Relaxed structures from a DFT study of interstitial O in amorphous In-Zn oxide (In:Zn = 2:1)

They can include metastable forms and reference structures, such as a clean host or a free molecule. Learned potentials proposed many of the starting structures, and made any amorphous part.

A periodic cell (In48O97Zn24), relaxed in r2SCAN:
169
Lattice="13.0532 0 0 0 13.0532 0 0 0 13.0532" pbc="T T T"
O 9.837 8.912 0.203
Zn 4.517 4.55 0.311
O 0.165 7.836 0.311
O 6.616 3.722 0.411
In 0.918 12.143 0.357
O 5.177 6.342 0.496
Zn 10.224 10.838 0.499
O 4.722 11.458 0.518
O 5.196 1.007 0.662
Zn 6.548 10.603 0.728
In 11.038 0.752 0.839
O 9.21 12.735 0.83
Zn 3.422 7.192 0.91
O 11.976 11.833 0.901
O 12.533 4.96 0.998
In 7.345 5.552 1.007
O 2.392 0.54 1.052
O 2.595 5.466 1.056
O 12.895 1.606 1.224
O 9.397 4.661 1.169
O 3.354 8.989 1.454
O 7.888 7.497 1.594
O 3.96 3.185 1.708
Zn 5.865 2.516 1.779
In 4.13 12.859 2.008
In 0.033 6.921 2.131
Zn 7.906 0.03 2.19
Zn 9.644 8.438 2.237
In 12.308 3.326 2.304
O 10.504 2.08 2.446
Zn 8.809 3.095 2.364
O 7.077 11.243 2.409
O 1.239 11.518 2.399
O 10.269 10.372 2.516
O 11.064 7.194 2.594
O 7.381 1.827 2.731
In 1.022 0.764 2.79
Zn 10.135 5.585 2.79
In 12.3 10.752 2.833
In 2.659 4.347 2.942
O 6.296 5.535 2.985
O 0.479 8.881 3.007
In 2.527 9.905 3.084
In 6.629 7.618 3.279
O 1.019 2.946 3.455
O 1.218 5.849 3.482
O 3.988 11.507 3.535
O 8.833 4.495 3.79
O 11.518 4.506 3.795
O 12.32 12.975 3.751
O 8.406 8.755 3.864
Zn 5.691 10.655 3.919
O 9.011 12.93 3.921
Zn 10.654 0.869 4.04
In 8.767 10.841 3.956
O 2.606 0.887 4.071
O 5.236 8.794 4.277
O 5.399 0.934 4.664
In 7.099 4.914 4.846
O 3.448 3.975 4.934
O 12.146 10.302 4.941
In 7.412 0.729 5.059
In 13.032 5.219 5.071
In 0.421 8.647 5.126
O 2.349 9.406 5.07
O 6.966 11.491 5.055
Zn 10.067 3.995 5.229
O 6.961 6.924 5.347
Zn 12.807 12.151 5.416
In 3.729 12.806 5.408
In 1.781 2.316 5.459
Zn 4.785 2.607 5.454
O 8.959 2.282 5.689
In 8.64 8.13 5.845
O 10.311 1.653 5.879
O 6.49 3.326 6.037
O 0.5 6.903 6.119
O 9.269 10.306 6.063
O 1.519 12.139 6.221
In 5.289 8.015 6.301
O 1.162 4.093 6.437
O 11.529 4.536 6.417
O 0.141 1.595 6.638
O 3.421 1.582 6.635
O 8.764 5.044 6.588
O 10.495 7.772 6.561
O 4.446 11.31 6.596
In 11.206 9.967 6.842
In 2.951 5.082 6.856
O 8.029 0.003 7.041
In 2.405 10.298 6.974
In 7.46 10.953 6.967
O 4.771 6.103 7.138
O 11.625 12.192 7.069
O 7.119 8.825 7.243
O 0.328 9.416 7.332
In 7.876 3.523 7.642
In 10.439 5.912 7.619
O 3.913 8.913 7.626
In 10.117 0.473 7.703
In 12.548 3.246 7.746
In 0.527 13.009 7.919
Zn 0.637 7.417 8.041
O 2.172 6.225 8.469
O 3.588 3.791 8.586
In 3.559 1.731 8.746
O 8.84 2.022 8.703
O 2.595 11.593 8.715
In 4.654 11.555 8.661
O 5.236 0.557 8.815
Zn 5.221 5.039 8.761
O 11.998 6.789 8.877
O 10.883 9.797 8.872
O 6.768 11.292 8.924
In 7.314 0.464 9.025
O 10.907 4.197 8.963
Zn 7.548 7.932 8.968
O 11.687 1.356 9.242
O 9.042 6.692 9.156
O 1.634 1.143 9.347
O 6.668 3.971 9.289
In 3.53 7.74 9.271
O 0.618 3.826 9.445
Zn 12.995 9.81 9.379
O 9.284 12.594 9.536
O 1.624 8.659 9.629
O 0.043 11.738 9.582
O 5.788 8.196 9.845
Zn 9.538 10.709 9.932
In 10.568 8.014 9.963
In 2.499 4.744 10.182
In 10.196 2.704 10.313
In 12.277 5.274 10.329
O 4.282 5.975 10.266
O 8.515 9.116 10.36
In 1.993 12.322 10.559
In 6.581 10.029 10.701
In 11.606 12.706 10.68
Zn 8.835 5.645 10.828
O 4.653 10.992 10.781
In 0.387 2.261 10.883
O 12.232 8.811 11.018
O 7.023 1.086 11.106
O 3.539 0.601 11.258
O 8.734 3.797 11.292
O 1.054 5.923 11.288
In 6.683 3.236 11.358
O 11.802 3.568 11.589
O 10.73 6.325 11.574
In 1.155 8.06 11.562
O 10.291 11.388 11.634
O 0.333 0.32 11.73
O 4.576 3.444 11.694
In 5.478 7.114 11.658
O 10.433 1.14 11.836
In 8.714 12.934 11.834
O 3.349 8.044 11.865
In 5.356 12.822 11.913
O 1.857 3.316 11.96
O 7.516 6.465 11.986
O 1.85 10.847 12.097
O 7.14 11.593 12.081
O 6.262 9.051 12.602
In 3.71 9.96 12.593
Zn 11.429 8.032 12.704
Zn 8.126 8.209 12.74
In 3.35 2.054 12.832
Zn 10.806 4.734 12.911
Zn 1.106 4.875 12.981

A periodic cell (In48O97Zn24), relaxed in HSE06:
169
Lattice="13.0532 0 0 0 13.0532 0 0 0 13.0532" pbc="T T T"
O 9.863 8.906 0.197
Zn 4.529 4.559 0.313
O 0.178 7.788 0.291
O 6.642 3.737 0.407
In 0.904 12.198 0.362
O 5.187 6.35 0.483
Zn 10.237 10.834 0.494
O 4.733 11.439 0.493
O 5.19 0.988 0.649
Zn 6.554 10.6 0.708
In 11.029 0.746 0.832
O 9.215 12.723 0.81
Zn 3.435 7.216 0.909
O 11.978 11.841 0.906
O 12.539 4.917 0.995
In 7.352 5.565 0.999
O 2.394 0.559 1.069
O 2.603 5.478 1.073
O 9.398 4.657 1.165
O 12.891 1.562 1.25
O 3.351 9.024 1.481
O 7.906 7.497 1.597
Zn 5.877 2.506 1.739
O 3.962 3.19 1.696
In 4.123 12.819 1.944
In 0.038 6.937 2.131
Zn 7.917 0.01 2.181
Zn 9.676 8.426 2.232
In 12.328 3.3 2.304
O 10.513 2.064 2.435
Zn 8.812 3.083 2.36
O 7.084 11.217 2.405
O 1.226 11.542 2.396
O 10.279 10.367 2.526
O 11.08 7.164 2.603
O 7.386 1.806 2.696
In 1.026 0.751 2.815
Zn 10.166 5.541 2.785
In 12.294 10.777 2.846
In 2.656 4.344 2.933
O 6.348 5.549 2.991
O 0.464 8.907 3.002
In 2.506 9.944 3.075
In 6.668 7.61 3.289
O 1.041 2.934 3.44
O 1.203 5.842 3.459
O 4 11.546 3.521
O 8.856 4.468 3.805
O 11.538 4.457 3.802
O 12.321 12.968 3.776
O 8.432 8.739 3.873
Zn 5.691 10.649 3.896
O 9.006 12.898 3.92
Zn 10.643 0.856 4.036
In 8.763 10.819 3.952
O 2.554 0.871 4.143
O 5.278 8.78 4.278
O 5.437 0.966 4.731
In 7.139 4.921 4.846
O 3.451 4.003 4.922
In 13.029 5.236 5.05
O 12.133 10.305 4.955
In 7.426 0.668 5.072
In 0.424 8.685 5.116
O 2.315 9.495 5.057
O 6.964 11.466 5.064
Zn 10.076 3.965 5.247
O 6.985 6.917 5.363
Zn 12.798 12.145 5.446
In 3.77 12.849 5.407
In 1.765 2.322 5.472
Zn 4.799 2.647 5.476
O 8.912 2.246 5.682
O 10.239 1.642 5.875
In 8.642 8.142 5.853
O 6.443 3.444 6.095
O 0.444 6.936 6.07
O 9.267 10.304 6.065
In 5.31 8.011 6.288
O 1.465 12.168 6.316
O 1.169 4.117 6.406
O 11.539 4.569 6.411
O 3.42 1.622 6.634
O 8.787 5.009 6.607
O 10.467 7.78 6.6
O 4.401 11.362 6.616
O 0.124 1.641 6.664
In 2.975 5.065 6.837
In 11.2 9.969 6.853
In 2.4 10.343 6.979
In 7.466 10.941 6.974
O 11.582 12.202 7.083
O 8.019 13.033 7.057
O 4.741 6.147 7.186
O 7.121 8.824 7.24
O 0.328 9.412 7.344
In 10.431 5.908 7.618
O 3.899 8.908 7.552
In 10.084 0.476 7.718
In 12.562 3.301 7.728
In 7.849 3.534 7.662
In 0.439 0.002 7.952
Zn 0.618 7.406 8
O 2.151 6.206 8.417
O 3.579 3.793 8.591
In 3.547 1.737 8.726
O 8.812 2.022 8.697
In 4.648 11.573 8.678
O 5.221 0.571 8.832
Zn 5.206 5.039 8.792
O 2.618 11.513 8.779
O 10.92 4.171 8.948
O 11.998 6.757 8.868
O 10.889 9.795 8.874
O 6.739 11.283 8.908
In 7.298 0.453 9.031
Zn 7.551 7.943 8.977
O 11.653 1.304 9.238
O 9.056 6.699 9.161
In 3.538 7.71 9.163
O 1.641 1.136 9.344
O 6.672 3.999 9.312
O 0.615 3.815 9.439
Zn 13.038 9.811 9.381
O 9.233 12.591 9.549
O 1.664 8.617 9.637
O 0.045 11.746 9.597
O 5.773 8.194 9.841
In 10.591 8.006 9.927
Zn 9.551 10.708 9.938
In 2.469 4.765 10.145
In 10.199 2.689 10.3
In 12.259 5.256 10.325
O 4.234 6.005 10.266
O 8.506 9.129 10.347
In 1.992 12.336 10.556
In 6.574 10.028 10.699
In 11.617 12.714 10.698
Zn 8.833 5.646 10.834
O 4.67 10.991 10.797
In 0.408 2.275 10.891
O 12.257 8.771 10.989
O 7.023 1.083 11.105
O 3.535 0.588 11.284
O 8.744 3.785 11.266
O 1.036 5.893 11.271
In 6.7 3.23 11.366
In 1.171 8.005 11.544
O 11.806 3.546 11.565
O 10.738 6.309 11.562
O 10.311 11.4 11.624
O 0.329 0.349 11.723
O 4.611 3.432 11.711
In 5.462 7.136 11.654
O 10.424 1.139 11.839
In 8.717 12.928 11.819
O 1.879 3.317 11.948
In 5.359 12.816 11.898
O 7.504 6.465 11.979
O 3.328 8.045 11.953
O 1.852 10.914 12.122
O 7.144 11.6 12.064
O 6.294 9.043 12.585
In 3.669 9.976 12.596
Zn 11.444 8.014 12.674
Zn 8.141 8.2 12.737
In 3.37 2.061 12.825
Zn 10.821 4.723 12.912
Zn 1.127 4.876 12.987

A periodic cell (In48O97Zn24, charge -1, net moment 1 μB), relaxed in r2SCAN:
169
Lattice="13.0532 0 0 0 13.0532 0 0 0 13.0532" pbc="T T T"
O 9.859 8.875 0.189
Zn 4.522 4.556 0.314
O 0.183 7.821 0.295
In 0.906 12.147 0.335
O 6.608 3.736 0.409
O 5.186 6.343 0.52
Zn 10.239 10.804 0.479
O 4.737 11.46 0.496
O 5.177 1.011 0.627
Zn 6.558 10.597 0.72
In 11.034 0.726 0.832
O 9.22 12.686 0.812
Zn 3.418 7.206 0.915
O 11.98 11.809 0.898
O 2.384 0.54 1.017
O 12.524 4.955 0.99
In 7.366 5.556 1.012
O 2.589 5.473 1.055
O 12.896 1.583 1.197
O 9.4 4.677 1.217
O 3.388 9.009 1.49
O 7.879 7.52 1.582
O 3.959 3.19 1.702
Zn 5.857 2.51 1.762
In 4.113 12.855 1.968
In 0.024 6.918 2.123
Zn 7.934 0.016 2.178
Zn 9.657 8.392 2.225
In 12.305 3.306 2.279
O 10.499 2.057 2.415
Zn 8.808 3.082 2.382
O 7.089 11.225 2.409
O 1.247 11.531 2.388
O 10.279 10.333 2.501
O 7.382 1.8 2.653
O 11.066 7.157 2.661
In 1.018 0.759 2.777
In 12.3 10.766 2.834
In 2.645 4.355 2.931
Zn 10.165 5.528 2.895
O 6.41 5.497 3.018
O 0.478 8.893 2.995
In 2.528 9.924 3.091
In 6.653 7.582 3.303
O 1.033 2.933 3.414
O 1.206 5.858 3.48
O 4.008 11.531 3.52
O 12.297 12.984 3.724
O 11.55 4.425 3.815
O 8.91 4.398 3.877
O 8.423 8.725 3.868
Zn 5.698 10.656 3.905
In 8.786 10.815 3.936
O 9.031 12.912 3.918
O 2.617 0.902 4.039
Zn 10.645 0.937 4.104
O 5.262 8.795 4.277
O 5.412 1.019 4.73
O 3.416 4.004 4.928
In 7.186 4.872 4.922
O 12.16 10.316 4.94
In 7.408 0.628 5.073
In 13.012 5.223 5.071
In 0.417 8.65 5.11
O 2.363 9.384 5.071
O 6.979 11.456 5.07
Zn 10.063 3.718 5.343
In 1.786 2.335 5.432
O 6.96 6.915 5.384
Zn 12.773 12.2 5.408
In 3.744 12.861 5.39
Zn 4.812 2.671 5.536
O 10.417 1.81 5.836
O 8.136 2.475 5.764
In 8.668 8.098 5.846
O 9.306 10.277 6.027
O 0.493 6.914 6.106
O 1.503 12.148 6.183
In 5.321 8.088 6.306
O 6.053 3.871 6.376
O 1.155 4.095 6.425
O 11.536 4.547 6.431
O 4.436 11.351 6.541
O 0.18 1.594 6.634
O 3.403 1.603 6.638
O 8.773 5.012 6.625
O 10.515 7.768 6.58
In 2.961 5.063 6.845
In 11.227 9.988 6.848
In 2.402 10.337 6.944
In 7.542 10.925 6.983
O 11.613 12.219 7.06
O 8.108 12.986 7.054
O 4.621 6.335 7.326
O 7.163 8.823 7.259
O 0.34 9.424 7.333
In 10.131 0.603 7.586
In 10.432 5.89 7.616
In 12.553 3.242 7.734
In 7.771 3.522 7.658
O 4.001 9.081 7.671
In 0.545 13.011 7.906
Zn 0.615 7.401 8.029
O 2.107 6.167 8.451
O 3.605 3.776 8.582
In 4.668 11.492 8.617
O 8.818 2.034 8.713
Zn 5.224 5.023 8.743
O 2.605 11.647 8.679
O 5.264 0.525 8.774
In 3.574 1.699 8.75
O 11.994 6.778 8.878
O 10.884 9.796 8.871
O 6.785 11.268 8.921
In 7.349 0.433 9.015
O 10.905 4.192 8.976
Zn 7.553 7.908 8.986
In 3.569 7.65 9.094
O 11.691 1.377 9.216
O 9.05 6.686 9.164
O 1.633 1.149 9.346
O 0.612 3.81 9.446
O 6.706 4.066 9.379
Zn 13.04 9.793 9.374
O 9.323 12.608 9.544
O 1.687 8.623 9.602
O 0.053 11.726 9.556
O 5.798 8.169 9.845
Zn 9.532 10.711 9.917
In 10.578 8.01 9.952
In 2.49 4.72 10.174
In 10.186 2.697 10.31
In 12.268 5.259 10.33
O 4.248 5.973 10.268
O 8.523 9.112 10.369
In 2 12.326 10.541
In 11.581 12.7 10.613
In 6.574 10.011 10.694
Zn 8.812 5.625 10.811
O 4.651 10.985 10.763
In 0.368 2.25 10.881
O 12.276 8.79 10.989
O 7.029 1.081 11.099
O 3.555 0.616 11.215
O 8.762 3.792 11.348
O 1.049 5.899 11.283
In 6.695 3.235 11.38
In 1.195 8.021 11.534
O 11.795 3.558 11.599
O 10.732 6.322 11.573
O 10.314 11.363 11.622
O 0.315 0.3 11.699
O 4.574 3.451 11.693
In 5.449 7.102 11.659
O 10.438 1.124 11.827
In 8.727 12.912 11.816
In 5.362 12.818 11.88
O 1.845 3.304 11.958
O 7.504 6.459 11.98
O 3.339 8.016 11.97
O 1.87 10.862 12.086
O 7.143 11.583 12.066
O 6.255 9.046 12.595
In 3.715 9.954 12.599
Zn 11.456 8.012 12.672
Zn 8.13 8.2 12.72
In 3.353 2.058 12.81
Zn 10.774 4.725 12.914
Zn 1.1 4.868 12.982

A periodic cell (In48O97Zn24, charge -1, net moment 1 μB), relaxed in HSE06:
169
Lattice="13.0532 0 0 0 13.0532 0 0 0 13.0532" pbc="T T T"
O 9.876 8.882 0.194
Zn 4.535 4.56 0.302
O 0.187 7.781 0.282
In 0.893 12.203 0.343
O 6.624 3.755 0.392
O 5.187 6.353 0.499
Zn 10.25 10.811 0.481
O 4.74 11.438 0.488
O 5.176 0.989 0.63
Zn 6.559 10.597 0.709
In 11.025 0.728 0.833
O 9.222 12.687 0.801
Zn 3.429 7.22 0.911
O 11.981 11.826 0.907
O 2.39 0.556 1.049
O 12.535 4.916 0.991
In 7.376 5.56 1.006
O 2.595 5.48 1.061
O 12.894 1.548 1.225
O 9.403 4.667 1.21
O 3.358 9.03 1.492
O 7.9 7.508 1.593
Zn 5.873 2.507 1.719
O 3.961 3.195 1.685
In 4.113 12.822 1.932
In 0.028 6.934 2.125
Zn 7.941 0.005 2.177
Zn 9.685 8.395 2.228
In 12.327 3.285 2.288
O 10.517 2.046 2.417
Zn 8.82 3.07 2.388
O 7.091 11.207 2.412
O 1.23 11.548 2.384
O 10.284 10.342 2.518
O 7.389 1.793 2.623
O 11.078 7.135 2.648
In 1.015 0.747 2.803
In 12.29 10.794 2.848
In 2.644 4.35 2.915
Zn 10.192 5.493 2.881
O 6.454 5.505 3.019
O 0.457 8.915 2.995
In 2.499 9.952 3.073
In 6.693 7.571 3.313
O 1.056 2.925 3.404
O 1.205 5.857 3.455
O 4.009 11.548 3.509
O 11.582 4.408 3.816
O 12.299 12.973 3.753
O 8.936 4.376 3.892
O 8.444 8.722 3.877
Zn 5.69 10.636 3.887
In 8.776 10.806 3.94
O 9.009 12.893 3.93
O 2.549 0.872 4.12
Zn 10.632 0.926 4.118
O 5.297 8.765 4.279
O 5.416 1.002 4.728
O 3.422 4.015 4.904
In 7.223 4.876 4.916
O 12.142 10.322 4.955
In 7.391 0.578 5.086
In 13.026 5.248 5.052
In 0.421 8.695 5.109
O 2.327 9.482 5.054
O 6.963 11.429 5.083
Zn 10.104 3.713 5.35
In 1.78 2.343 5.446
O 6.998 6.905 5.39
Zn 12.778 12.188 5.438
In 3.761 12.874 5.395
Zn 4.819 2.679 5.495
O 10.369 1.807 5.838
O 8.089 2.432 5.773
In 8.667 8.123 5.854
O 9.296 10.283 6.04
O 0.459 6.951 6.064
O 6.095 3.847 6.323
In 5.336 8.05 6.296
O 1.46 12.166 6.291
O 1.173 4.125 6.395
O 11.558 4.592 6.424
O 3.42 1.632 6.626
O 8.79 4.966 6.64
O 10.482 7.776 6.621
O 4.397 11.39 6.59
O 0.185 1.644 6.669
In 2.99 5.054 6.827
In 11.217 9.999 6.857
In 2.402 10.361 6.965
In 7.528 10.916 6.992
O 11.575 12.236 7.074
O 8.086 12.971 7.067
O 4.647 6.295 7.306
O 7.154 8.819 7.252
O 0.334 9.424 7.341
In 10.103 0.619 7.573
In 10.419 5.885 7.615
O 3.958 9.007 7.583
In 12.566 3.296 7.713
In 7.755 3.517 7.663
In 0.459 0.004 7.942
Zn 0.606 7.397 7.998
O 2.116 6.169 8.407
O 3.588 3.785 8.583
In 3.568 1.721 8.716
O 8.807 2.029 8.703
In 4.663 11.549 8.655
O 5.256 0.559 8.803
Zn 5.206 5.026 8.78
O 2.626 11.546 8.76
O 11.995 6.753 8.869
O 10.893 9.8 8.871
O 6.756 11.268 8.912
In 7.345 0.428 9.027
O 10.92 4.17 8.957
Zn 7.559 7.926 8.992
In 3.56 7.652 9.065
O 11.684 1.344 9.229
O 9.062 6.693 9.171
O 1.657 1.139 9.342
O 0.611 3.81 9.434
O 6.68 4.034 9.367
Zn 0.008 9.805 9.377
O 1.691 8.592 9.612
O 0.048 11.743 9.575
O 9.279 12.611 9.568
O 5.79 8.175 9.846
In 10.597 8.007 9.913
Zn 9.552 10.717 9.928
In 2.463 4.749 10.137
In 10.191 2.687 10.296
In 12.252 5.247 10.323
O 4.218 5.999 10.27
O 8.518 9.131 10.348
In 1.994 12.343 10.546
In 11.589 12.719 10.639
In 6.576 10.015 10.699
Zn 8.826 5.635 10.831
O 4.675 10.986 10.787
In 0.386 2.265 10.874
O 12.279 8.761 10.972
O 7.028 1.076 11.104
O 3.548 0.588 11.263
O 8.758 3.782 11.301
O 1.033 5.881 11.266
In 6.703 3.223 11.374
In 1.191 7.985 11.524
O 11.8 3.547 11.573
O 10.738 6.307 11.565
O 10.335 11.381 11.62
O 0.316 0.334 11.698
O 4.601 3.428 11.704
In 5.449 7.126 11.657
O 10.429 1.132 11.837
In 8.73 12.912 11.81
O 1.864 3.303 11.941
In 5.367 12.813 11.885
O 7.502 6.461 11.982
O 3.326 8.039 11.987
O 1.861 10.921 12.113
O 7.149 11.59 12.063
O 6.293 9.039 12.586
In 3.672 9.975 12.595
Zn 11.458 8.001 12.652
Zn 8.142 8.194 12.735
In 3.364 2.059 12.81
Zn 10.803 4.72 12.922
Zn 1.117 4.865 12.979

A periodic cell (In48O97Zn24, charge -2), relaxed in r2SCAN:
169
Lattice="13.0532 0 0 0 13.0532 0 0 0 13.0532" pbc="T T T"
O 9.894 8.84 0.165
O 0.244 7.861 0.327
Zn 4.519 4.557 0.362
Zn 10.304 10.764 0.412
In 0.988 12.225 0.394
O 6.71 3.689 0.525
O 5.228 6.338 0.521
O 4.789 11.474 0.54
O 5.286 1.042 0.567
Zn 6.594 10.568 0.631
In 11.116 0.705 0.799
O 12.027 11.778 0.846
O 9.311 12.652 0.754
Zn 3.449 7.21 0.941
In 7.356 5.564 1.03
O 12.662 4.977 1.072
O 2.679 5.45 1.077
O 2.528 0.526 1.195
O 13.007 1.498 1.224
O 9.397 4.709 1.237
O 3.386 8.998 1.538
O 7.912 7.504 1.588
O 4.028 3.177 1.769
Zn 5.896 2.47 1.858
In 0.084 6.891 2.135
In 4.375 12.916 2.1
Zn 8.025 13.02 2.093
In 12.428 3.287 2.244
Zn 9.694 8.375 2.227
O 10.593 2.077 2.34
Zn 8.886 3.091 2.342
O 7.187 11.197 2.277
O 1.239 11.504 2.424
O 10.317 10.312 2.471
O 7.512 1.764 2.632
O 11.114 7.145 2.68
In 12.321 10.754 2.823
In 1.086 0.714 2.875
Zn 10.251 5.485 2.885
In 2.728 4.347 2.987
O 0.52 8.871 3.048
O 6.437 5.466 3.061
In 2.536 9.909 3.167
In 6.706 7.545 3.332
O 1.151 2.904 3.444
O 1.322 5.877 3.521
O 3.997 11.416 3.54
Zn 5.787 10.659 3.675
O 12.299 12.955 3.736
O 11.644 4.38 3.812
O 5.314 0.724 3.915
O 8.978 4.341 3.894
O 8.439 8.756 3.859
In 8.862 10.849 3.928
O 9.087 12.946 3.853
Zn 10.687 0.979 4.078
O 5.291 8.834 4.176
O 2.446 0.706 4.364
In 7.318 0.767 4.757
O 7.027 11.557 4.822
O 3.53 3.997 5.007
In 7.238 4.833 4.957
O 12.087 10.276 4.953
In 0.042 5.208 5.063
In 0.397 8.655 5.146
O 2.343 9.447 5.213
Zn 10.198 3.716 5.317
In 4.002 12.822 5.319
O 6.965 6.893 5.404
Zn 12.724 12.161 5.424
In 1.928 2.333 5.535
O 6.941 2.686 5.573
O 10.256 1.834 5.76
Zn 5.001 2.939 5.89
In 8.567 8.208 5.868
O 0.474 6.912 6.125
O 9.18 10.365 6.074
In 5.179 8.306 6.202
O 1.238 4.119 6.447
O 11.591 4.614 6.434
O 1.323 12.082 6.381
O 3.716 1.59 6.627
O 8.791 4.795 6.597
O 10.404 7.775 6.582
O 5.041 11.644 6.624
O 0.224 1.679 6.66
In 7.238 11.11 6.819
O 7.901 0.121 6.914
In 3.012 5.134 6.886
In 11.111 9.989 6.851
O 11.496 12.238 7.046
O 5.768 4.36 7.086
O 4.294 6.737 7.153
O 7.004 8.948 7.18
In 2.135 10.323 7.162
In 9.98 0.607 7.436
O 0.204 9.357 7.389
In 10.375 5.881 7.594
In 12.58 3.306 7.749
In 7.606 3.523 7.695
O 3.985 9.396 7.745
In 0.35 0.054 7.961
Zn 0.547 7.346 8.056
O 2.06 6.161 8.516
O 8.748 2.071 8.656
O 3.529 3.706 8.68
In 4.675 11.39 8.671
O 2.665 11.765 8.681
In 3.547 1.611 8.772
Zn 5.21 4.834 8.922
O 11.914 6.763 8.89
Zn 7.486 7.981 8.865
O 10.838 9.738 8.88
O 6.844 11.277 8.934
In 7.315 0.417 9.001
O 10.892 4.188 8.963
In 3.579 7.704 9.006
O 5.226 0.479 9.094
O 8.93 6.669 9.066
O 11.727 1.352 9.211
O 1.596 1.158 9.367
Zn 12.901 9.753 9.412
O 9.318 12.642 9.432
O 0.574 3.835 9.493
O 1.715 8.683 9.585
O 0.044 11.69 9.56
O 6.895 4.213 9.664
O 5.755 8.184 9.801
Zn 9.462 10.734 9.794
In 10.476 7.956 10.014
In 10.206 2.658 10.247
In 2.441 4.754 10.185
O 4.252 5.981 10.213
O 8.509 9.09 10.296
In 12.233 5.276 10.382
Zn 8.363 5.451 10.489
In 1.966 12.309 10.548
In 11.58 12.683 10.608
In 6.582 9.997 10.682
O 4.647 10.941 10.818
In 0.382 2.26 10.923
O 12.269 8.736 10.991
O 7.108 1.089 11.114
O 3.469 0.575 11.334
O 1.045 5.925 11.318
O 8.896 3.801 11.434
In 1.221 8.055 11.531
O 10.277 11.334 11.534
In 6.754 3.15 11.556
O 11.777 3.544 11.611
O 10.755 6.352 11.588
In 5.434 7.106 11.639
O 0.308 0.297 11.718
O 10.456 1.109 11.794
O 4.64 3.435 11.78
In 5.347 12.822 11.848
In 8.746 12.891 11.79
O 7.486 6.419 11.942
O 1.881 3.3 11.994
O 3.362 8.03 12.01
O 7.145 11.588 12.011
O 1.864 10.876 12.128
O 6.324 8.998 12.56
Zn 10.387 4.628 12.661
Zn 11.504 7.919 12.7
Zn 8.176 8.13 12.698
In 3.7 9.985 12.674
In 3.39 2.038 12.892
Zn 1.153 4.876 13.007
